Relaxed structures: amorphous SiO2/HfO2 with an oxide layer of 75% Nd and 25% W

Each slab has the added oxide between SiO2 below and HfO2 above. Learned potentials melted, quenched and relaxed it. DFT then relaxed only its middle, for up to 12 steps.

A slab (Hf24Nd6O111Si24W2), relaxed in r2SCAN:
167
Lattice="10.5 0 0 0 10.5 0 0 0 30" pbc="T T F"
O 7.487 4.775 5.328
O 4.785 4.361 5.438
O 6.222 2.207 5.6
O 2.153 3.563 5.797
O 9.976 4.324 5.762
O 9.567 6.902 5.793
Si 6.265 3.812 5.886
O 1.538 8.068 6.013
O 0.274 1.742 6.087
Si 8.825 5.439 6.091
O 9.984 9.557 6.182
O 6.051 10.086 6.16
O 8.296 1.01 6.254
Si 0.625 3.317 6.332
Si 3.409 4.463 6.32
O 2.889 5.972 6.342
O 4.306 8.141 6.417
Si 10.488 8.053 6.531
Si 6.728 1.001 6.584
Si 9.77 0.587 6.675
Si 2.859 7.511 6.782
Si 5.507 8.925 7.163
O 6.395 3.799 7.507
O 8.242 5.737 7.578
O 6.797 7.999 7.601
O 0.604 3.731 7.886
O 3.838 4.085 7.854
O 6.477 1.127 8.212
O 0.049 7.833 8.183
O 9.853 0.628 8.282
Si 7.15 6.618 8.395
O 2.609 7.785 8.366
Si 5.287 4.387 8.516
O 4.895 9.647 8.482
O 5.663 5.964 8.583
Si 1.288 8.107 9.193
Si 5.642 0.286 9.309
Si 0.308 3.349 9.436
Si 0.028 0.398 9.709
O 1.069 9.639 9.694
O 9.229 3.554 9.756
O 7.861 6.965 9.795
O 0.743 1.838 9.957
O 4.447 1.073 10.066
O 5.309 4.119 10.149
O 1.202 4.437 10.197
O 6.729 10.135 10.312
O 1.267 7.082 10.463
O 9.318 10.478 10.738
O 7.559 1.966 11.057
Si 7.815 0.396 11.244
Si 8.504 3.289 11.203
Si 1.426 5.616 11.254
Nd 9.305 7.485 11.438
Si 3.831 1.03 11.559
O 7.478 4.495 11.559
Si 5.892 4.757 11.565
O 2.553 0.032 11.838
O 3.204 2.485 11.838
O 2.863 5.215 11.913
O 5.725 6.293 12.145
O 9.592 3.1 12.316
O 0.259 5.738 12.343
O 4.983 0.404 12.48
O 0.291 9.115 12.482
Si 3.438 3.863 12.652
O 5.06 3.972 12.745
O 7.535 10.351 12.744
O 8.044 7.136 13.13
W 1.417 10.228 13.277
Si 6.496 7.07 13.362
O 0.417 1.112 13.549
Si 6.055 10.181 13.469
O 5.82 8.544 13.614
O 2.675 3.705 14.065
Nd 0.129 3.925 14.051
O 1.817 8.535 14.392
O 2.588 0.366 14.752
O 5.873 0.446 14.845
O 8.141 4.237 14.804
O 6.341 6.303 14.919
O 9.841 8.229 15.073
Si 0.767 7.496 15.155
O 0.629 5.892 15.251
Nd 3.184 2.55 16.001
W 6.992 4.732 16.017
O 4.138 8.303 15.959
O 0.869 2.959 16.226
O 5.906 3.336 16.213
O 7.394 9.013 16.216
Hf 2.606 9.484 16.297
O 8.84 0.889 16.501
Hf 5.843 7.806 16.525
O 1.409 7.774 16.652
Hf 9.322 9.23 16.69
O 0.675 10.279 16.76
Nd 6.56 0.634 16.901
O 3.784 0.575 17.048
Hf 0.052 1.556 17.314
O 5.714 5.94 17.337
O 8.194 4.747 17.376
Nd 0.67 6.02 17.823
O 9.461 7.601 17.981
O 3.233 3.873 18.199
O 5.733 8.898 18.254
O 2.539 9.253 18.527
O 2.688 6.449 18.681
O 8.882 9.986 18.688
O 1.753 1.657 18.76
O 5.458 1.252 18.905
O 9.536 2.229 18.946
Hf 4.442 5.419 18.899
Hf 3.52 0.481 19.069
O 6.184 4.342 19.513
Nd 8.568 4.143 19.627
Hf 9.357 8.313 19.915
Hf 2.21 3.288 19.966
O 0.614 7.386 20.048
Hf 2.578 7.983 20.026
O 7.619 7.242 20.138
Hf 8.893 0.786 20.209
O 0.486 4.385 20.153
O 4.518 7.05 20.17
Hf 6.001 8.419 20.151
Hf 5.523 2.655 20.313
O 3.61 1.883 20.57
O 7.487 2.267 20.554
O 3.821 4.444 20.645
O 3.962 9.617 20.614
O 7.384 9.932 20.704
O 10.472 10.07 20.685
O 2.095 3.335 22.278
O 5.597 3.332 22.276
O 9.092 3.334 22.275
O 2.099 8.585 22.282
O 5.593 8.583 22.276
O 9.094 8.582 22.278
O 2.095 0.612 22.474
O 5.593 0.611 22.475
O 9.094 0.61 22.472
O 2.095 5.863 22.472
O 5.595 5.86 22.47
O 9.095 5.862 22.473
Hf 0.344 4.75 22.76
Hf 3.845 4.748 22.759
Hf 7.344 4.748 22.759
Hf 0.344 9.999 22.763
Hf 3.844 9.998 22.764
Hf 7.343 9.998 22.76
Hf 2.095 2.085 23.862
Hf 5.594 2.086 23.863
Hf 9.093 2.086 23.86
Hf 2.096 7.334 23.864
Hf 5.595 7.335 23.86
Hf 9.095 7.335 23.863
O 0.342 3.382 24.234
O 3.846 3.38 24.234
O 7.345 3.382 24.236
O 0.344 8.631 24.238
O 3.848 8.63 24.24
O 7.342 8.631 24.235
O 0.344 0.94 24.287
O 3.842 0.939 24.289
O 7.345 0.94 24.285
O 0.346 6.189 24.287
O 3.846 6.187 24.285
O 7.345 6.189 24.284

A slab (Hf24Nd6O111Si24W2), relaxed in r2SCAN:
167
Lattice="10.5 0 0 0 10.5 0 0 0 30" pbc="T T F"
O 8.751 1.072 5.365
O 0.899 1.515 5.482
O 9.747 3.645 5.573
O 7.981 8.925 5.643
O 6.188 0.344 5.843
O 9.071 6.394 5.849
O 3.649 1.097 5.897
Si 9.928 2.061 5.953
Si 7.746 10.481 6.082
O 7.373 4.471 6.222
Si 8.949 4.845 6.354
Si 2.13 1.106 6.481
Si 8.864 7.868 6.524
O 10.311 8.581 6.603
Si 5.07 1.144 6.695
O 5.533 2.681 6.862
O 1.906 10.106 7.057
Si 6.373 3.944 7.372
O 9.815 1.931 7.582
O 2.064 2.247 7.614
O 8.029 0.079 7.688
O 5.334 5.141 7.713
Si 0.784 9.171 7.74
O 9.45 4.824 7.911
O 8.181 7.773 8.009
O 4.922 0.519 8.195
O 1.421 7.861 8.426
Si 9.256 0.728 8.521
O 7.304 3.575 8.666
O 10.433 10.126 8.752
O 3.167 4.187 8.862
Si 4.35 5.271 8.982
Si 2.384 2.801 9.077
O 3.718 6.763 9.061
Si 8.415 4.605 9.153
O 7.546 5.883 9.57
Si 8.19 7.349 9.609
Si 2.394 7.428 9.627
O 0.921 2.923 9.687
Si 4.739 0.987 9.759
O 3.291 1.729 9.897
O 9.165 1.434 9.993
O 9.213 4.062 10.396
O 9.615 7.152 10.384
O 5.829 1.927 10.503
Si 10.062 2.703 10.492
O 4.847 4.993 10.518
O 1.57 6.402 10.548
O 7.256 8.217 10.599
O 2.789 8.639 10.585
O 4.804 10.146 10.62
Si 0.281 6.751 11.45
Si 3.93 9.207 11.575
O 2.51 4.008 11.692
Si 4.046 4.647 11.915
O 0.089 2.804 12.018
Si 6.043 2.307 12.102
O 5.051 8.117 12.135
Si 6.701 8.208 12.128
O 7.521 2.729 12.418
O 0.207 5.415 12.386
O 0.472 8.083 12.389
O 4.811 3.328 12.506
Si 1.121 4.048 12.541
O 7.078 9.611 12.785
O 3.145 9.883 12.785
O 3.925 5.802 12.967
O 5.476 1.106 13.123
O 7.278 7.045 13.129
O 1.045 0.519 13.294
W 1.191 9.255 13.669
Nd 2.974 1.736 13.84
Nd 9.117 2.995 14.043
O 1.314 3.514 14.018
Si 6.366 10.484 13.958
O 2.349 8.293 14.637
Si 7.702 6.645 14.697
Nd 4.368 7.193 14.661
O 7.562 0.606 14.775
O 5.26 9.663 14.848
O 8.625 5.282 14.858
O 10.494 9.373 14.948
O 6.307 6.06 15.414
O 7.347 3.068 15.509
O 3.794 3.08 15.56
O 8.252 7.745 15.685
O 2.493 0.414 15.843
O 9.817 1.738 15.822
O 3.236 5.67 16.081
Hf 7.856 1.356 16.614
Hf 7.515 4.665 16.584
Hf 4.234 10.229 16.616
Hf 0.357 0.187 16.651
O 5.711 1.095 16.88
W 3.962 4.234 16.891
O 4.33 8.286 17.127
O 8.899 10.246 17.162
O 5.711 3.957 17.275
O 0.696 8.995 17.634
O 8.678 3.402 17.68
Nd 8.947 8.044 17.898
O 3.41 3.11 18.234
O 7.163 6.003 18.367
O 3.879 0.465 18.515
O 0.351 1.087 18.543
O 3.987 5.732 18.505
O 0.061 6.418 18.487
Nd 2.146 7.475 18.488
O 7.354 1.381 18.786
Hf 5.373 1.959 18.786
Hf 5.436 7.363 18.808
O 6.768 8.905 18.975
Hf 9.727 2.688 19.212
O 0.849 3.789 19.578
O 4.125 8.4 19.796
O 5.676 3.618 19.975
O 9.171 9.308 19.986
Nd 3.268 4.385 20.239
Hf 10.48 5.517 20.231
O 1.781 9.097 20.172
Hf 0.332 10.398 20.221
Hf 7.488 10.373 20.165
Hf 7.142 5.087 20.263
Hf 3.503 10.19 20.335
O 8.864 4.031 20.381
O 5.44 0.834 20.572
O 1.875 6.243 20.644
O 9.129 1.278 20.703
O 5.673 6.451 20.67
O 2.024 1.136 20.778
O 8.785 6.508 20.757
O 0.221 5.229 22.374
O 3.713 5.222 22.371
O 7.214 5.223 22.369
O 0.214 10.479 22.369
O 3.715 10.474 22.367
O 7.219 10.472 22.367
O 0.216 2.506 22.56
O 3.716 2.499 22.564
O 7.218 2.499 22.563
O 3.716 7.748 22.565
O 7.218 7.749 22.564
O 0.218 7.755 22.563
Hf 1.964 1.388 22.849
Hf 5.466 1.386 22.851
Hf 8.968 1.387 22.852
Hf 1.966 6.636 22.858
Hf 5.466 6.635 22.854
Hf 8.968 6.638 22.853
Hf 0.217 3.972 23.955
Hf 3.715 3.971 23.954
Hf 7.217 3.97 23.952
Hf 0.217 9.225 23.953
Hf 3.717 9.222 23.951
Hf 7.218 9.222 23.952
O 1.965 0.017 24.322
O 5.466 0.015 24.323
O 8.965 0.015 24.327
O 1.967 5.266 24.334
O 5.465 5.264 24.327
O 8.964 5.264 24.324
O 1.964 2.823 24.378
O 5.467 2.823 24.377
O 8.968 2.823 24.38
O 1.967 8.076 24.381
O 5.467 8.074 24.378
O 8.968 8.073 24.38

A slab (Hf24Nd6O111Si24W2), relaxed in r2SCAN:
167
Lattice="10.5 0 0 0 10.5 0 0 0 31" pbc="T T F"
O 8.5 3.417 5.48
O 6.526 1.433 5.998
Si 7.221 2.867 6.4
O 3.839 0.305 6.568
O 5.876 3.805 6.613
Si 9.366 3.855 6.87
Si 5.399 0.698 6.965
O 9.153 5.465 7.022
O 0.466 3.497 7.09
O 6.089 9.77 7.232
O 1.533 9.385 7.419
Si 2.679 0.043 7.716
O 3.312 3.668 7.713
O 8.234 2.994 7.752
O 7.688 7.738 7.81
O 1.906 1.447 7.948
Si 4.943 3.433 7.923
Si 1.785 3.06 8.015
Si 8.811 6.591 8.143
O 5.182 1.82 8.155
O 10.291 7.312 8.335
Si 6.584 8.789 8.4
Si 1.046 8.331 8.598
O 2.461 7.602 9.041
O 5.242 8.067 9.022
O 5.672 4.279 9.103
O 3.459 9.999 9.062
O 8.081 5.749 9.34
O 7.314 9.8 9.449
O 1.367 3.552 9.511
Si 3.756 8.474 9.594
O 0.505 9.265 9.812
Si 6.857 4.898 10.069
Si 1.608 3.932 11.037
Si 7.64 9.814 11.015
O 7.278 3.65 11.086
O 6.397 6.02 11.22
O 3.67 8.385 11.187
O 3.182 4.237 11.306
O 8.943 8.91 11.347
Si 0.052 9.044 11.313
O 0.736 5.228 11.465
O 8.053 0.718 11.729
O 6.316 9.305 11.794
O 8.909 6.353 11.893
O 1.104 2.717 11.965
O 0.688 7.697 11.96
O 0.659 10.231 12.208
Si 10.444 6.278 12.392
Si 7.411 6.285 12.477
Si 6.828 3.55 12.665
O 5.231 3.544 12.832
Si 3.803 4.36 12.824
Nd 2.984 7.844 13.18
Si 8.086 0.848 13.349
O 3.924 5.873 13.3
O 7.455 4.899 13.386
Si 6.257 8.959 13.385
O 7.064 7.524 13.453
O 7.496 2.343 13.562
Si 1.301 2.847 13.59
Si 0.624 0.087 13.782
O 2.733 3.595 13.783
O 0.032 6.212 13.974
O 9.524 0.51 14.079
O 1.573 1.321 14.1
O 4.86 8.861 14.122
O 7.183 10.17 14.081
O 10.498 3.447 14.261
O 1.07 9.368 14.734
Nd 9.231 4.949 15.336
O 6.795 5.695 15.877
O 3.613 1.357 16.267
O 5.389 3.209 16.261
O 2.915 4.115 16.347
Nd 9.448 9.795 16.402
O 3.467 7.231 16.47
O 8.911 7.292 16.628
Si 3.842 2.812 16.799
Si 6.168 4.586 16.816
Nd 2.574 9.916 16.805
O 0.655 0.857 16.943
O 1.102 6.004 16.968
O 8.695 1.44 17.053
O 10.374 3.671 17.063
W 2.869 5.731 17.234
Nd 6.074 7.778 17.178
O 4.912 5.338 17.599
Nd 6.537 1.443 17.7
O 7.355 3.931 17.696
O 7.547 9.558 17.701
O 0.617 8.765 17.786
O 4.578 9.437 17.774
W 10.305 2.163 17.936
Hf 10.133 6.954 18.024
O 3.859 2.857 18.419
O 2.846 5.525 19.032
O 1.129 2.278 19.178
O 2.514 0.102 19.322
O 9.316 5.573 19.254
O 9.069 2.626 19.389
O 9.648 0.13 19.467
O 6.15 8.057 19.499
O 6.101 0.17 19.626
O 2.58 8.132 19.644
O 6.163 2.827 19.659
O 6.188 5.384 19.711
O 9.546 8.089 19.664
Hf 4.535 4.258 19.787
Hf 4.266 9.498 19.833
Hf 7.864 4.25 19.872
Hf 0.852 9.437 19.888
Hf 7.848 9.496 19.879
Hf 2.356 1.69 20.942
Hf 9.635 1.626 21.129
O 0.863 5.747 21.062
Hf 2.515 6.792 21.138
O 4.187 0.549 21.197
Hf 6.042 1.53 21.185
O 4.251 5.737 21.221
Hf 9.633 6.691 21.189
Hf 6.104 6.847 21.152
O 0.863 0.385 21.343
O 7.865 0.474 21.313
O 4.156 3.053 21.392
O 7.898 5.682 21.43
O 4.426 8.283 21.535
O 7.751 8.264 21.544
O 0.772 2.893 21.618
O 7.87 3.015 21.585
O 0.792 8.246 21.572
O 2.55 1.857 23.225
O 6.047 1.861 23.228
O 9.553 1.865 23.224
O 2.552 7.109 23.216
O 6.051 7.113 23.221
O 9.551 7.114 23.224
O 2.551 4.383 23.412
O 6.053 4.388 23.415
O 9.55 4.392 23.422
O 2.553 9.636 23.419
O 6.053 9.64 23.413
O 9.553 9.641 23.411
Hf 0.798 3.273 23.707
Hf 4.301 3.268 23.706
Hf 7.802 3.275 23.709
Hf 0.802 8.523 23.703
Hf 4.303 8.522 23.703
Hf 7.803 8.524 23.703
Hf 2.552 0.606 24.809
Hf 6.053 0.606 24.809
Hf 9.553 0.608 24.805
Hf 2.553 5.856 24.8
Hf 6.052 5.859 24.804
Hf 9.552 5.862 24.809
O 0.798 1.9 25.181
O 4.297 1.901 25.185
O 7.804 1.9 25.179
O 0.804 4.711 25.233
O 4.302 4.71 25.227
O 7.8 4.712 25.238
O 0.804 7.152 25.175
O 4.301 7.151 25.174
O 7.801 7.153 25.177
O 0.8 9.958 25.232
O 4.305 9.959 25.23
O 7.803 9.958 25.231

A slab (Hf24Nd6O111Si24W2), relaxed in r2SCAN:
167
Lattice="10.5 0 0 0 10.5 0 0 0 30" pbc="T T F"
O 8.848 3.365 5.438
O 1.021 2.878 5.458
O 9.662 0.844 5.589
O 3.728 3.622 5.624
O 1.872 5.429 5.645
O 8.934 8.699 5.586
O 8.555 5.945 5.668
O 5.6 1.878 5.926
O 6.349 4.383 5.92
Si 10.038 2.383 5.978
Si 2.183 3.877 6.054
Si 7.954 4.515 6.184
O 3.03 7.819 6.272
Si 8.817 10.15 6.32
Si 5.149 3.364 6.372
Si 9.135 7.288 6.387
O 4.617 9.996 6.441
O 7.244 10.468 6.437
Si 1.817 6.752 6.6
O 0.26 7.228 6.565
Si 5.798 0.552 6.817
Si 4.233 8.568 7.107
O 5.679 7.827 7.302
O 10.024 2.492 7.606
O 2.139 3.711 7.675
O 8.223 7.359 7.746
O 8.171 4.303 7.8
O 9.385 9.998 7.822
O 4.959 3.397 8
O 2.187 6.271 8.112
O 5.723 0.973 8.399
Si 9.48 3.697 8.548
Si 6.803 7.678 8.471
O 3.749 8.803 8.621
O 1.15 9.013 8.619
O 0.044 4.913 8.65
Si 1.66 4.864 8.707
Si 10.202 9.527 9.103
Si 5.415 2.396 9.192
O 6.211 6.543 9.427
O 6.966 9.018 9.374
Si 2.487 9.207 9.543
O 2.476 0.276 9.891
O 9.307 3.069 9.998
O 9.982 0.338 10.072
O 4.138 2.233 10.139
O 9.755 8.319 10.139
O 6.477 3.155 10.151
O 2.218 4.706 10.219
Nd 4.364 6.444 10.614
O 2.674 8.319 10.865
Si 3.124 1.308 10.951
Si 6.833 9.024 10.991
O 7.476 0.024 11.329
Si 9.082 0.357 11.41
O 1.942 2.313 11.41
O 5.369 8.598 11.514
Si 9.365 3.294 11.591
Si 1.783 3.889 11.626
Si 6.49 3.76 11.722
Si 9.439 8.122 11.746
O 7.798 7.954 11.778
O 5.708 5.171 11.94
O 0.221 4.087 12.003
O 8.082 4.123 12.022
O 3.791 0.514 12.167
O 9.351 1.751 12.212
O 9.687 9.677 12.386
O 2.829 4.527 12.641
O 10.149 7.01 12.588
O 6.024 2.624 12.712
Hf 3.592 9.081 12.719
O 3.688 6.943 12.968
O 1.874 9.29 13.669
Si 3.07 5.653 13.812
Nd 6.095 6.691 14.029
Nd 5.847 1.107 14.295
O 1.581 1.87 14.339
O 4.786 9.385 14.258
Nd 9.942 0.522 14.614
O 1.713 5.733 14.678
O 7.697 5.059 14.75
Nd 9.93 6.491 14.772
O 8.003 7.706 14.85
O 7.794 10.455 14.84
O 4.275 5.323 14.851
O 8.839 2.497 14.962
Si 1.727 8.95 15.248
O 0.162 8.729 15.48
O 4.035 1.967 15.619
O 2.735 7.82 15.805
W 2.214 1.782 15.961
W 8.09 3.807 15.958
O 2.476 10.257 15.991
O 6.51 2.72 16.064
O 5.721 7.753 16.136
Hf 7.343 9.044 16.173
O 9.829 4.423 16.355
Hf 4.299 9.102 16.506
O 0.535 1.286 16.685
O 1.895 3.442 16.739
O 5.739 10.477 16.692
Nd 2.972 5.635 16.824
Hf 5.123 2.304 17.502
O 7.57 4.552 17.628
O 8.574 8.949 17.668
Hf 0.113 3.009 17.936
O 3.34 1.398 18.024
O 4.45 4.135 17.986
O 8.846 2.1 18.052
O 3.965 8.256 18.227
O 10.016 4.674 19.04
O 6.126 1.691 19.079
O 2.213 5.403 19.078
O 0.128 7.632 19.217
O 0.979 2.093 19.439
Hf 7.866 4.947 19.572
O 6.647 8.499 19.615
Hf 8.697 8.493 19.557
Hf 7.949 1.501 19.686
O 6.034 5.495 19.722
Hf 2.745 1.449 19.909
Hf 4.177 4.952 19.915
Hf 0.543 5.988 20.046
Hf 4.742 8.502 20.026
O 8.726 10.293 20.417
O 3.55 3.142 20.533
O 8.245 3.245 20.534
O 8.713 6.57 20.453
O 3.575 10.173 20.477
O 3.738 6.825 20.582
O 4.911 1.485 22.176
O 10.158 1.482 22.156
O 4.909 4.983 22.175
O 10.159 4.977 22.16
O 4.912 8.479 22.174
O 10.159 8.482 22.158
O 2.383 1.481 22.363
O 7.63 1.478 22.36
O 2.385 4.977 22.366
O 7.63 4.979 22.353
O 2.385 8.482 22.365
O 7.63 8.478 22.35
Hf 8.748 3.229 22.638
Hf 8.749 6.729 22.638
Hf 8.747 10.228 22.637
Hf 3.501 3.229 22.661
Hf 3.502 6.73 22.659
Hf 3.499 10.232 22.658
Hf 0.906 1.478 23.746
Hf 0.91 4.976 23.748
Hf 0.91 8.48 23.746
Hf 6.166 1.477 23.757
Hf 6.166 4.978 23.755
Hf 6.168 8.476 23.753
O 4.872 3.233 24.135
O 10.116 3.228 24.113
O 4.87 6.73 24.134
O 10.117 6.73 24.112
O 4.87 10.232 24.13
O 10.114 10.234 24.112
O 2.058 3.226 24.182
O 7.314 3.23 24.171
O 2.057 6.729 24.175
O 7.315 6.729 24.169
O 2.056 10.229 24.179
O 7.314 10.223 24.171

A slab (Hf24Nd6O111Si24W2), relaxed in r2SCAN:
167
Lattice="10.5 0 0 0 10.5 0 0 0 30" pbc="T T F"
O 0.058 4.29 5.322
O 0.013 8.662 5.314
O 9.067 2.102 5.431
O 8.322 10.027 5.393
O 1.52 6.485 5.565
O 8.272 7.332 5.588
O 6.614 1.457 5.712
O 2.605 4.09 5.687
O 2.578 8.879 5.654
O 8.034 4.657 5.784
Si 9.26 3.594 5.991
Si 1.286 8.006 6.043
Si 9.034 8.709 5.964
Si 8.101 0.973 6.067
Si 1.323 4.971 6.062
O 4.821 10.1 6.077
O 4.25 2.17 6.171
O 4.728 7.453 6.208
O 4.949 4.838 6.51
Si 3.943 8.838 6.504
Si 5.319 1.043 6.567
Si 3.852 3.66 6.6
Si 8.076 6.075 6.591
Si 5.199 6.271 7.214
O 6.773 6.34 7.475
O 9.481 3.463 7.608
O 9.126 8.83 7.588
O 8.233 0.871 7.69
O 1.112 4.947 7.69
O 9.29 6.03 7.673
O 1.049 8.034 7.655
O 3.565 8.89 8.083
O 5.707 0.946 8.158
O 3.523 3.583 8.16
Si 10.117 4.784 8.312
Si 10.39 8.672 8.591
O 4.507 6.543 8.662
Si 7.152 0.854 8.909
O 1.491 1.993 8.937
O 0.281 10.094 9.283
Si 2.79 2.897 9.385
Si 3.872 7.914 9.356
O 7.3 9.847 9.615
O 10.102 5.006 9.89
O 10.066 7.725 9.858
Si 0.781 0.952 9.985
O 7.195 1.99 10.004
O 5 8.718 10.24
O 2.224 4.075 10.331
O 2.628 7.699 10.331
O 3.764 1.989 10.384
O 7.934 6.196 10.518
Si 9.57 6.348 10.651
O 10.174 1.773 10.793
Si 6.386 9.3 10.818
O 1.873 0.402 11.124
O 5.318 5.848 11.495
Si 6.846 6.423 11.68
Si 3.107 1.311 11.765
Si 1.935 4.064 11.906
O 6.77 8.041 11.879
Nd 1.213 8.317 11.916
O 6.3 10.394 11.983
Nd 6.424 2.185 12.079
O 10.23 6.623 12.073
Si 10.02 2.454 12.301
O 0.395 3.903 12.33
O 2.623 2.697 12.546
O 2.746 5.343 12.511
O 8.488 2.686 12.618
O 4.01 0.542 12.789
Si 4.353 5.538 12.804
O 7.406 5.756 13.024
O 9.761 9.47 13.043
O 0.338 1.576 13.349
O 4.918 4.074 13.312
Nd 5.277 9.124 13.735
O 2.641 8.851 13.803
O 4.493 6.691 13.918
O 6.081 2.235 14.639
O 7.441 9.872 14.625
W 9.215 9.521 14.702
Si 5.134 3.509 14.885
Hf 7.776 5.901 14.888
Nd 1.519 2.351 14.983
O 9.051 4.489 15.233
O 8.935 7.599 15.281
O 0.574 8.711 15.287
O 9.696 0.577 15.419
O 6.413 7.433 15.432
O 5.979 4.798 15.546
O 3.684 3.36 15.575
W 2.376 9.186 15.583
O 2.61 0.424 15.657
O 3.915 8.312 16.007
Hf 4.75 6.377 16.245
Nd 7.462 1.416 16.384
O 0.697 5.955 16.642
Hf 9.868 4.502 17.05
O 0.632 2.881 17.134
Hf 10.438 7.683 17.058
O 6.212 9.941 17.1
Hf 7.224 8.186 17.182
O 9.01 9.247 17.18
O 1.729 8.792 17.416
O 5.773 2.465 17.608
O 3.536 5.597 17.613
O 8.689 6.391 17.598
O 8.235 3.378 17.653
O 5.783 6.864 17.839
Nd 3.635 3.156 18.269
O 3.728 0.337 18.382
O 8.942 1.076 18.554
Hf 5.473 10.037 18.991
Hf 0.098 2.269 19.072
Hf 6.903 3.116 19.149
O 10.148 4.468 19.132
O 10.126 7.947 19.136
O 7.285 8.835 19.163
O 4.261 8.448 19.257
Hf 2.458 9.595 19.268
Hf 9.132 9.781 19.342
Hf 3.86 6.358 19.494
O 0.58 0.141 19.644
O 2.021 2.144 19.592
O 5.212 4.305 19.608
Hf 9.117 6.162 19.661
O 6.227 1.209 19.804
O 2.529 5.011 20.083
O 7.56 4.961 20.09
O 2.188 7.689 20.162
O 8.164 2.423 20.893
O 0.239 2.773 21.133
O 3.153 10.374 21.099
O 10.498 6.091 21.247
O 8.275 7.151 21.31
O 4.859 6.365 21.427
O 8.448 9.982 21.366
O 5.763 9.74 21.508
Hf 1.652 1.189 21.708
Hf 1.366 4.534 21.672
Hf 6.35 4.847 21.693
Hf 6.792 1.085 21.775
O 5.656 2.925 21.848
Hf 1.258 7.796 21.93
O 0.8 9.765 22.044
O 2.679 3.085 22.199
Hf 6.93 8.269 22.455
Hf 9.35 2.77 22.618
O 7.983 4.266 22.74
O 2.294 5.991 22.678
Hf 9.139 6.078 22.835
Hf 4.138 9.905 22.911
O 6.861 6.341 23.142
O 2.842 8.319 23.137
Hf 9.523 10.049 23.077
O 0.171 1.321 23.228
Hf 4.148 6.578 23.241
O 8.172 1.227 23.284
Hf 4.265 2.676 23.281
O 10.446 4.459 23.261
O 10.222 7.738 23.321
O 2.943 0.968 23.441
O 5.456 0.986 23.401
O 5.227 8.291 23.674
O 4.596 4.626 23.756
O 7.989 9.027 23.848
